Relaxed structures from a DFT study of these cases:
- a 2-atom Co cluster on Ag(111)
- a single Co adatom on Ag(111)
- a 3-atom Co cluster on Ag(111)
- a 4-atom Co cluster on Ag(111)
- a 5-atom Co cluster on Ag(111)
- a 6-atom Co cluster on Ag(111)

They can include metastable forms and reference structures, such as a clean host or a free molecule. Learned potentials proposed many of the starting structures, and made any amorphous part.

A slab (Ag64Co6, net moment 12.2 μB), relaxed in r2SCAN+rVV10 with the first 32 atoms held:
70
Lattice="11.5315 0 0 5.7657 9.9866 0 0 0 25.6" pbc="T T F"
Ag 1.441 0.832 2
Ag 4.324 0.832 2
Ag 7.207 0.832 2
Ag 10.09 0.832 2
Ag 2.883 3.329 2
Ag 5.766 3.329 2
Ag 8.649 3.329 2
Ag 11.532 3.329 2
Ag 4.324 5.826 2
Ag 7.207 5.826 2
Ag 10.09 5.826 2
Ag 12.973 5.826 2
Ag 5.766 8.322 2
Ag 8.649 8.322 2
Ag 11.532 8.322 2
Ag 14.414 8.322 2
Ag 2.883 1.664 4.354
Ag 5.766 1.664 4.354
Ag 8.649 1.664 4.354
Ag 11.532 1.664 4.354
Ag 4.324 4.161 4.354
Ag 7.207 4.161 4.354
Ag 10.09 4.161 4.354
Ag 12.973 4.161 4.354
Ag 5.766 6.658 4.354
Ag 8.649 6.658 4.354
Ag 11.532 6.658 4.354
Ag 14.414 6.658 4.354
Ag 7.207 9.154 4.354
Ag 10.09 9.154 4.354
Ag 12.973 9.154 4.354
Ag 15.856 9.154 4.354
Ag 8.65 0.043 6.624
Ag 4.354 7.472 6.632
Ag 12.938 7.471 6.62
Ag 2.886 0.001 6.698
Ag 4.329 2.496 6.685
Ag 7.213 2.494 6.699
Ag 10.084 2.502 6.685
Ag 12.97 2.499 6.691
Ag 2.891 4.989 6.662
Ag 5.786 4.991 6.685
Ag 8.643 5.016 6.715
Ag 11.499 4.987 6.667
Ag 7.206 7.492 6.704
Ag 10.086 7.491 6.701
Ag 11.548 9.985 6.705
Ag 17.292 9.983 6.693
Ag 14.396 8.348 8.753
Ag 12.952 5.734 8.939
Ag 1.44 0.84 9.035
Ag 4.338 0.839 9.037
Ag 2.891 3.308 9.031
Ag 5.787 3.319 9.03
Ag 11.512 3.323 9.033
Ag 8.647 3.365 9.033
Ag 4.34 5.76 9.005
Ag 7.232 0.85 9.135
Ag 10.089 0.875 9.059
Ag 10.099 5.846 9.131
Ag 7.187 5.853 9.124
Ag 8.642 8.325 9.053
Ag 5.79 8.358 9.062
Ag 11.492 8.354 9.051
Co 14.327 6.821 10.883
Co 15.513 9.098 10.994
Co 12.019 6.815 11.114
Co 13.192 8.909 11.077
Co 5.068 7.011 11.207
Co 14.585 7.944 12.773

A slab (Ag64Co6, net moment 11.1 μB), relaxed in RPBE with the first 32 atoms held:
70
Lattice="11.9102 0 0 5.9551 10.3145 0 0 0 26.4407" pbc="T T F"
Ag 1.488 0.859 2.066
Ag 4.466 0.859 2.066
Ag 7.444 0.859 2.066
Ag 10.421 0.859 2.066
Ag 2.978 3.438 2.066
Ag 5.955 3.438 2.066
Ag 8.933 3.438 2.066
Ag 11.911 3.438 2.066
Ag 4.466 6.017 2.066
Ag 7.444 6.017 2.066
Ag 10.421 6.017 2.066
Ag 13.399 6.017 2.066
Ag 5.955 8.595 2.066
Ag 8.933 8.595 2.066
Ag 11.911 8.595 2.066
Ag 14.887 8.595 2.066
Ag 2.978 1.719 4.497
Ag 5.955 1.719 4.497
Ag 8.933 1.719 4.497
Ag 11.911 1.719 4.497
Ag 4.466 4.298 4.497
Ag 7.444 4.298 4.497
Ag 10.421 4.298 4.497
Ag 13.399 4.298 4.497
Ag 5.955 6.877 4.497
Ag 8.933 6.877 4.497
Ag 11.911 6.877 4.497
Ag 14.887 6.877 4.497
Ag 7.444 9.455 4.497
Ag 10.421 9.455 4.497
Ag 13.399 9.455 4.497
Ag 16.377 9.455 4.497
Ag 8.933 0.044 6.834
Ag 4.505 7.713 6.834
Ag 13.361 7.714 6.834
Ag 4.471 2.581 6.891
Ag 7.45 2.583 6.906
Ag 10.416 2.584 6.905
Ag 13.395 2.581 6.891
Ag 5.963 5.16 6.906
Ag 11.903 5.16 6.906
Ag 14.888 5.171 6.905
Ag 7.446 7.728 6.905
Ag 10.421 7.728 6.906
Ag 8.933 10.31 6.891
Ag 11.922 10.308 6.905
Ag 17.854 10.308 6.904
Ag 8.933 5.157 6.96
Ag 14.889 8.595 9.01
Ag 1.503 0.868 9.299
Ag 4.453 0.867 9.298
Ag 10.472 0.892 9.348
Ag 2.978 3.422 9.299
Ag 5.962 3.442 9.31
Ag 11.904 3.442 9.31
Ag 4.469 5.957 9.35
Ag 6.009 8.623 9.347
Ag 8.933 8.588 9.31
Ag 7.395 0.892 9.351
Ag 8.933 3.41 9.411
Ag 7.419 6.031 9.412
Ag 10.446 6.031 9.411
Ag 13.396 5.959 9.352
Ag 11.859 8.622 9.352
Co 14.894 7.231 11.327
Co 13.711 9.281 11.326
Co 16.077 9.28 11.325
Co 8.937 0.932 11.534
Co 5.279 7.27 11.531
Co 12.599 7.274 11.537

A slab (Ag64Co6, net moment 11.3 μB), relaxed in RPBE with the first 32 atoms held:
70
Lattice="11.9102 0 0 5.9551 10.3145 0 0 0 26.4407" pbc="T T F"
Ag 1.488 0.859 2.066
Ag 4.466 0.859 2.066
Ag 7.444 0.859 2.066
Ag 10.421 0.859 2.066
Ag 2.978 3.438 2.066
Ag 5.955 3.438 2.066
Ag 8.933 3.438 2.066
Ag 11.911 3.438 2.066
Ag 4.466 6.017 2.066
Ag 7.444 6.017 2.066
Ag 10.421 6.017 2.066
Ag 13.399 6.017 2.066
Ag 5.955 8.595 2.066
Ag 8.933 8.595 2.066
Ag 11.911 8.595 2.066
Ag 14.887 8.595 2.066
Ag 2.978 1.719 4.497
Ag 5.955 1.719 4.497
Ag 8.933 1.719 4.497
Ag 11.911 1.719 4.497
Ag 4.466 4.298 4.497
Ag 7.444 4.298 4.497
Ag 10.421 4.298 4.497
Ag 13.399 4.298 4.497
Ag 5.955 6.877 4.497
Ag 8.933 6.877 4.497
Ag 11.911 6.877 4.497
Ag 14.887 6.877 4.497
Ag 7.444 9.455 4.497
Ag 10.421 9.455 4.497
Ag 13.399 9.455 4.497
Ag 16.377 9.455 4.497
Ag 5.953 0.035 6.845
Ag 10.391 7.718 6.834
Ag 13.428 7.716 6.845
Ag 1.487 2.577 6.9
Ag 4.466 2.572 6.916
Ag 7.434 2.6 6.886
Ag 10.417 2.577 6.893
Ag 5.934 5.144 6.924
Ag 8.937 5.167 6.899
Ag 11.913 5.171 6.914
Ag 14.882 5.159 6.916
Ag 4.48 7.716 6.885
Ag 7.454 7.735 6.899
Ag 8.946 10.31 6.914
Ag 14.879 10.309 6.892
Ag 17.861 10.311 6.894
Ag 11.885 8.58 9.049
Ag 1.479 0.847 9.312
Ag 10.421 0.859 9.309
Ag 7.472 0.955 9.28
Ag 2.968 3.432 9.322
Ag 11.895 3.436 9.312
Ag 8.934 3.469 9.298
Ag 7.419 6.002 9.307
Ag 5.982 8.581 9.298
Ag 14.985 8.572 9.278
Ag 4.417 0.885 9.384
Ag 5.934 3.42 9.415
Ag 4.441 6.007 9.415
Ag 10.397 6.019 9.388
Ag 13.397 5.961 9.382
Ag 8.921 8.573 9.385
Co 13.355 9.426 11.167
Co 11.905 7.183 11.372
Co 10.681 9.29 11.369
Co 5.986 0.8 11.606
Co 14.118 7.357 11.602
Co 12.251 8.79 12.973
